Relaxed surfaces of Ti6Co16Si7 (Fm-3m)

Miller indices refer to the conventional cell with roughly a = 11.2 Å. A slab's termination, or an adsorbate's site, needn't be the most stable one. Unless it was free, the lattice is the bulk crystal's, which may come from another functional.

A (110) slab (48 Co, 21 Si and 18 Ti atoms), relaxed in r2SCAN with the first 29 atoms held:
87
Lattice="7.8327 0 0 0 11.0771 0 0 0 25.2084" pbc="T T F"
Co 3.916 3.647 11.266
Co 3.916 7.431 11.266
Ti 1.614 0 11.64
Ti 6.219 0 11.64
Co 0 4.222 11.887
Co 0 6.855 11.887
Si 1.958 2.769 11.984
Si 5.874 2.769 11.984
Si 1.958 8.308 11.984
Si 5.874 8.308 11.984
Co 3.916 1.316 12.081
Co 3.916 9.761 12.081
Ti 2.302 5.539 12.328
Ti 5.53 5.539 12.328
Co 0 1.892 12.701
Co 0 9.185 12.701
Si 0 0 13.942
Si 3.916 0 13.942
Co 2.055 1.316 13.942
Co 5.778 1.316 13.942
Ti 3.916 3.256 13.942
Co 1.241 3.647 13.942
Co 6.592 3.647 13.942
Si 0 5.539 13.942
Co 1.241 7.431 13.942
Co 6.592 7.431 13.942
Ti 3.916 7.821 13.942
Co 2.055 9.761 13.942
Co 5.778 9.761 13.942
Co 0 1.507 7.534
Co 0 9.57 7.534
Co 3.916 1.257 7.949
Co 3.916 9.82 7.949
Si 1.891 2.766 8.001
Si 5.941 2.766 8.001
Ti 2.101 5.539 7.996
Ti 5.731 5.539 7.996
Si 1.892 8.312 8.001
Si 5.941 8.312 8.001
Co 0 4.092 8.153
Co 0 6.985 8.153
Ti 1.606 0 8.63
Ti 6.227 0 8.63
Co 3.916 3.65 8.702
Co 3.916 7.427 8.702
Co 2.679 1.911 10.016
Co 5.154 1.911 10.016
Ti 0 2.283 10.033
Co 1.864 4.217 10.023
Co 5.969 4.217 10.023
Si 0 5.539 9.951
Si 3.916 5.539 10.036
Co 1.864 6.86 10.023
Co 5.969 6.86 10.023
Ti 0 8.794 10.033
Co 2.679 9.166 10.016
Co 5.154 9.166 10.016
Si 3.916 0 10.062
Co 0 1.89 15.247
Co 0 9.187 15.247
Ti 2.293 5.539 15.535
Ti 5.54 5.539 15.535
Co 3.916 1.317 15.799
Co 3.916 9.759 15.799
Si 2.016 2.767 15.868
Si 5.817 2.767 15.868
Si 2.016 8.31 15.868
Si 5.816 8.31 15.868
Co 0 4.248 15.993
Co 0 6.829 15.992
Ti 1.71 0 16.174
Ti 6.123 0 16.174
Co 3.916 3.578 16.793
Co 3.916 7.498 16.792
Ti 0 2.431 17.647
Ti 0 8.644 17.647
Si 3.916 0 17.771
Co 1.896 4.227 17.791
Co 5.937 4.227 17.791
Co 1.896 6.85 17.791
Co 5.936 6.85 17.791
Co 2.55 1.837 17.882
Co 5.282 1.837 17.882
Si 0 5.539 17.946
Si 3.916 5.538 17.857
Co 2.551 9.239 17.882
Co 5.281 9.239 17.882

A (111) slab (32 Co, 14 Si and 12 Ti atoms), relaxed in r2SCAN with the first 20 atoms held:
58
Lattice="7.8327 0 0 -3.9163 6.7833 0 0 0 26.5727" pbc="T T F"
Co -1.861 3.448 11.308
Co 1.861 3.448 11.308
Co 0 6.671 11.308
Ti 0 1.864 12.427
Ti -2.302 5.851 12.427
Ti 2.302 5.851 12.427
Co 2.676 1.545 12.653
Co 5.157 1.545 12.653
Co 3.916 3.694 12.653
Co 0 4.522 12.827
Si 3.916 0 13.745
Si -1.958 3.392 13.745
Si 1.958 3.392 13.745
Co 3.916 2.261 14.663
Co 0 3.09 14.838
Co -1.241 5.238 14.838
Co 1.241 5.238 14.838
Ti 1.614 0.932 15.063
Ti 6.219 0.932 15.063
Ti 3.916 4.92 15.063
Si 0 2.385 7.499
Si -1.85 5.591 7.499
Si 1.85 5.591 7.499
Co 0 4.522 8.197
Co 1.273 0.735 8.37
Co 6.56 0.735 8.37
Co 3.916 5.313 8.37
Ti 3.916 0.295 8.805
Ti 2.214 3.244 8.805
Ti 5.619 3.244 8.805
Co 0 2.368 9.818
Co -1.865 5.599 9.818
Co 1.865 5.599 9.818
Co 0 0 10.458
Si 1.937 1.118 10.546
Si 5.896 1.118 10.546
Si 0 4.522 10.514
Si 3.916 4.547 10.546
Co 3.916 2.261 10.562
Co 3.916 0.122 16.177
Co 2.064 3.331 16.177
Co 5.769 3.331 16.177
Si 0 2.233 16.918
Si -1.983 5.667 16.918
Si 1.983 5.667 16.918
Si 3.916 2.261 17.006
Co 0 4.522 16.954
Co 0 0 17.133
Co 2.04 1.178 17.795
Co 5.793 1.178 17.795
Co 3.916 4.428 17.795
Ti -1.729 3.524 18.58
Ti 1.729 3.524 18.58
Ti 0 6.519 18.58
Co 0 1.405 19.095
Co -2.7 6.081 19.095
Co 2.7 6.081 19.095
Co 3.916 2.261 19.293

A (100) slab (32 Co, 14 Si and 12 Ti atoms), relaxed in r2SCAN with the first 24 atoms held:
58
Lattice="7.8327 0 0 0 7.8327 0 0 0 24.4609" pbc="T T F"
Co 3.916 2.055 10.256
Co 2.055 3.916 10.256
Co 5.778 3.916 10.256
Co 3.916 5.778 10.256
Si 3.916 0 11.572
Ti 1.614 1.614 11.572
Ti 6.219 1.614 11.572
Si 0 3.916 11.572
Si 3.916 3.916 11.572
Ti 1.614 6.219 11.572
Ti 6.219 6.219 11.572
Co 3.916 2.055 12.889
Co 2.055 3.916 12.889
Co 5.778 3.916 12.889
Co 3.916 5.778 12.889
Co 2.676 0 13.464
Co 5.157 0 13.464
Co 0 2.676 13.464
Co 0 5.157 13.464
Ti 0 0 13.855
Si 1.958 1.958 14.342
Si 5.874 1.958 14.342
Si 1.958 5.874 14.342
Si 5.874 5.874 14.342
Co 1.772 0 7.39
Co 6.06 0 7.39
Co 0 1.773 7.39
Co 0 6.06 7.39
Co 3.916 1.209 7.823
Co 1.209 3.916 7.823
Co 6.623 3.916 7.823
Co 3.916 6.623 7.823
Ti 3.916 3.916 8.563
Si 1.988 1.988 8.851
Si 5.844 1.988 8.851
Si 1.988 5.844 8.851
Si 5.844 5.844 8.851
Ti 0 0 9.37
Co 2.692 0 9.669
Co 5.141 0 9.669
Co 0 2.692 9.669
Co 0 5.141 9.669
Ti 3.916 3.916 14.805
Co 3.916 1.246 15.266
Co 1.246 3.916 15.266
Co 6.586 3.916 15.266
Co 3.916 6.586 15.266
Co 1.88 0 15.861
Co 5.952 0 15.861
Co 0 1.88 15.861
Co 0 5.952 15.861
Ti 2.287 2.287 16.917
Ti 5.546 2.287 16.917
Ti 2.287 5.546 16.917
Ti 5.546 5.546 16.917
Si 0 0 17.051
Si 3.916 0 17.245
Si 0 3.916 17.245
